Relaxed structures: Ag2InGaSSe3

In Ag2InGaSSe3, every In atom was replaced by Al, Sc or Tl. Each began in the structure of Ag2InGaSSe3, and the atoms and the lattice relaxed within its symmetry.

Ag2InGaSSe3 (P1), relaxed in r2SCAN (our DFT code):
8
Lattice="6.3688 -3.0374 -0.0774 6.3626 3.0238 -0.0702 -2.6985 0.0092 5.317" pbc="T T T"
Se 6.385 1.363 0.035
Ag 10.828 -0.018 0.747
Se 8.729 -1.533 1.231
Ga 6.927 -0.074 1.905
S 5.116 -1.34 2.545
In 3.089 -0.051 3.259
Se 7.547 1.314 3.788
Ag -0.774 -0.022 4.434

Ag2InGaSSe3 (P1), relaxed in r2SCAN-L (VASP):
8
Lattice="6.3591 -3.0673 -0.1143 6.3549 3.0576 -0.1006 -2.723 0.0141 5.3088" pbc="T T T"
Se 6.378 1.436 0.003
Ag 10.776 -0.064 0.858
Se 8.653 -1.589 1.13
Ga 6.936 -0.04 1.841
S 5.093 -1.264 2.505
In 3.039 -0.018 3.245
Se 7.578 1.283 3.771
Ag -0.769 -0.075 4.259

Ag2InGaSSe3 (P1), relaxed in r2SCAN+D3(BJ)-ATM+SOC (our DFT code):
8
Lattice="6.3333 -3.0319 -0.0909 6.3288 3.022 -0.0818 -2.6949 0.0101 5.2669" pbc="T T T"
Se 6.354 1.405 0.022
Ag 10.749 -0.05 0.811
Se 8.649 -1.553 1.164
Ga 6.9 -0.054 1.862
S 5.078 -1.294 2.507
In 3.047 -0.03 3.227
Se 7.532 1.288 3.764
Ag -0.761 -0.054 4.299

Ag2InGaSSe3 (P1), relaxed in r2SCANh (our DFT code):
8
Lattice="6.3517 -3.0362 -0.0848 6.3453 3.0221 -0.0786 -2.6978 0.0084 5.3218" pbc="T T T"
Se 6.367 1.345 0.026
Ag 10.802 -0.014 0.709
Se 8.707 -1.528 1.238
Ga 6.903 -0.078 1.899
S 5.097 -1.341 2.539
In 3.081 -0.057 3.254
Se 7.519 1.321 3.765
Ag -0.781 -0.014 4.458

Ag2AlGaSSe3 (P1), relaxed in PBEsol (our DFT code):
8
Lattice="6.1454 -2.9463 -0.1014 6.1473 2.9501 -0.0993 -2.6302 0.0011 5.1576" pbc="T T T"
Ag 10.424 -0.019 0.724
Se 2.297 1.348 1.316
Ga 6.697 -0.046 1.811
S 4.825 -1.224 2.483
Al 2.987 -0.055 3.14
Se 7.385 1.368 3.644
Ag -0.778 -0.039 4.239
Se 3.499 1.311 5.05

Ag2AlGaSSe3 (P1), relaxed in r2SCAN-L (VASP):
8
Lattice="6.1167 -3.0278 -0.1897 6.1161 3.0268 -0.1886 -2.691 0.0013 5.2478" pbc="T T T"
Ag 10.371 -0.05 0.642
Se 2.216 1.368 1.329
Ga 6.641 -0.041 1.742
S 4.752 -1.178 2.438
Al 2.917 -0.047 3.126
Se 7.349 1.396 3.554
Ag -0.835 -0.052 4.228
Se 3.411 1.301 5.043

Ag2AlGaSSe3 (P1), relaxed in r2SCAN+D3(BJ)-ATM+SOC (our DFT code):
8
Lattice="6.0958 -2.9936 -0.1677 6.0968 2.9956 -0.1656 -2.6641 0.0015 5.2008" pbc="T T T"
Ag 10.335 -0.036 0.646
Se 2.23 1.364 1.32
Ga 6.624 -0.041 1.745
S 4.755 -1.191 2.437
Al 2.922 -0.051 3.117
Se 7.317 1.383 3.554
Ag -0.818 -0.049 4.228
Se 3.416 1.301 5.024

Ag2AlGaSSe3 (P1), relaxed in r2SCANh (our DFT code):
8
Lattice="6.1075 -2.9933 -0.1585 6.1103 2.9991 -0.157 -2.6604 0.0001 5.2603" pbc="T T T"
Ag 10.375 0.008 0.546
Se 2.28 1.399 1.391
Ga 6.622 -0.062 1.787
S 4.77 -1.239 2.474
Al 2.952 -0.072 3.155
Se 7.297 1.418 3.56
Ag -0.831 -0.007 4.404
Se 3.434 1.243 5.093

Ag2AlGaSSe3 (P1), relaxed in LDA (CP2K):
8
Lattice="6.1091 -2.9301 -0.097 6.1087 2.9293 -0.0951 -2.612 0.0018 5.0894" pbc="T T T"
Ag 10.361 -0.041 0.76
Se 2.272 1.325 1.279
Ga 6.667 -0.042 1.789
S 4.793 -1.196 2.454
Al 2.958 -0.048 3.103
Se 7.353 1.347 3.624
Ag -0.768 -0.053 4.142
Se 3.48 1.321 4.983

Ag2ScGaSSe3 (P1), relaxed in r2SCAN-L (VASP):
8
Lattice="6.4627 -2.9868 -0.0568 6.4612 2.9844 -0.0369 -2.7163 0.018 5.2966" pbc="T T T"
Se 6.418 1.339 0.06
Ag 10.932 0.021 0.847
Se 8.852 -1.541 1.272
Ga 7.081 -0.048 1.929
S 5.228 -1.255 2.571
Sc 3.213 -0.048 3.257
Se 7.74 1.335 3.792
Ag -0.815 -0.08 4.386

Ag2ScGaSSe3 (P1), relaxed in r2SCAN+D3(BJ)-ATM+SOC (our DFT code):
8
Lattice="6.4544 -2.9483 -0.0239 6.4541 2.9487 -0.0089 -2.6884 0.013 5.2523" pbc="T T T"
Se 6.41 1.308 0.09
Ag 10.941 0.049 0.808
Se 8.883 -1.49 1.321
Ga 7.067 -0.063 1.957
S 5.244 -1.301 2.581
Sc 3.236 -0.073 3.241
Se 7.705 1.346 3.792
Ag -0.809 -0.055 4.444

Ag2ScGaSSe3 (P1), relaxed in r2SCANh (our DFT code):
8
Lattice="6.4573 -2.9788 -0.0316 6.4509 2.966 -0.0165 -2.6945 0.0159 5.2866" pbc="T T T"
Se 6.425 1.289 0.079
Ag 10.959 0.027 0.763
Se 8.881 -1.497 1.35
Ga 7.05 -0.074 1.964
S 5.228 -1.319 2.58
Sc 3.224 -0.083 3.26
Se 7.686 1.349 3.791
Ag -0.798 -0.022 4.498

Ag2ScGaSSe3 (P1), relaxed in LDA (CP2K):
8
Lattice="6.4605 -2.8588 0.013 6.4578 2.854 0.0217 -2.6631 0.0083 5.1636" pbc="T T T"
Se 6.396 1.29 0.117
Ag 10.938 0.051 0.831
Se 8.926 -1.462 1.328
Ga 7.098 -0.065 1.976
S 5.278 -1.309 2.57
Sc 3.286 -0.096 3.204
Se 7.709 1.342 3.809
Ag -0.817 -0.058 4.392

Ag2TlGaSSe3 (P1), relaxed in PBEsol (our DFT code):
8
Lattice="6.466 -2.9913 0.0172 6.4563 2.9706 0.0278 -2.6591 0.0138 5.2617" pbc="T T T"
Se 6.501 1.405 0.176
Ag 11.013 -0.007 0.866
Se 8.913 -1.466 1.283
Ga 7.052 -0.094 2.007
S 5.27 -1.424 2.601
Tl 3.175 -0.049 3.3
Se 7.632 1.262 3.937
Ag -0.712 0 4.449

Ag2TlGaSSe3 (P1), relaxed in r2SCAN-L (VASP):
8
Lattice="6.4771 -3.065 -0.0508 6.4719 3.0538 -0.0396 -2.7202 0.0124 5.3381" pbc="T T T"
Se 6.532 1.465 0.125
Ag 11 -0.054 0.918
Se 8.839 -1.531 1.183
Ga 7.056 -0.068 1.934
S 5.248 -1.334 2.567
Tl 3.105 -0.001 3.321
Se 7.686 1.235 3.888
Ag -0.715 -0.055 4.34

Ag2TlGaSSe3 (P1), relaxed in r2SCAN+D3(BJ)-ATM+SOC (our DFT code):
8
Lattice="6.4105 -3.0332 -0.0511 6.4067 3.0248 -0.0415 -2.6938 0.0104 5.2839" pbc="T T T"
Se 6.458 1.443 0.106
Ag 10.89 -0.045 0.876
Se 8.766 -1.52 1.182
Ga 6.99 -0.066 1.914
S 5.189 -1.333 2.542
Tl 3.08 -0.013 3.282
Se 7.603 1.248 3.848
Ag -0.727 -0.048 4.325

Ag2TlGaSSe3 (P1), relaxed in r2SCANh (our DFT code):
8
Lattice="6.4349 -3.0429 -0.0469 6.4273 3.0266 -0.0401 -2.7007 0.0094 5.3331" pbc="T T T"
Se 6.473 1.385 0.108
Ag 10.954 -0.017 0.784
Se 8.825 -1.499 1.246
Ga 7 -0.089 1.949
S 5.214 -1.379 2.569
Tl 3.116 -0.042 3.298
Se 7.597 1.279 3.85
Ag -0.751 -0.013 4.468

Ag2TlGaSSe3 (P1), relaxed in HSE06 (our DFT code):
8
Lattice="6.4695 -3.0496 -0.0378 6.4592 3.0275 -0.0341 -2.7083 0.0079 5.3639" pbc="T T T"
Se 6.503 1.356 0.107
Ag 11.022 -0.01 0.741
Se 8.891 -1.494 1.296
Ga 7.028 -0.102 1.977
S 5.238 -1.406 2.594
Tl 3.15 -0.06 3.315
Se 7.625 1.303 3.867
Ag -0.757 0.007 4.552

Ag2TlGaSSe3 (P1), relaxed in LDA (CP2K):
8
Lattice="6.4297 -2.9637 0.0232 6.4219 2.9472 0.033 -2.6399 0.0122 5.2164" pbc="T T T"
Se 6.462 1.407 0.181
Ag 10.947 -0.003 0.866
Se 8.867 -1.452 1.271
Ga 7.017 -0.09 1.995
S 5.247 -1.417 2.586
Tl 3.164 -0.048 3.275
Se 7.594 1.254 3.918
Ag -0.706 -0.008 4.418
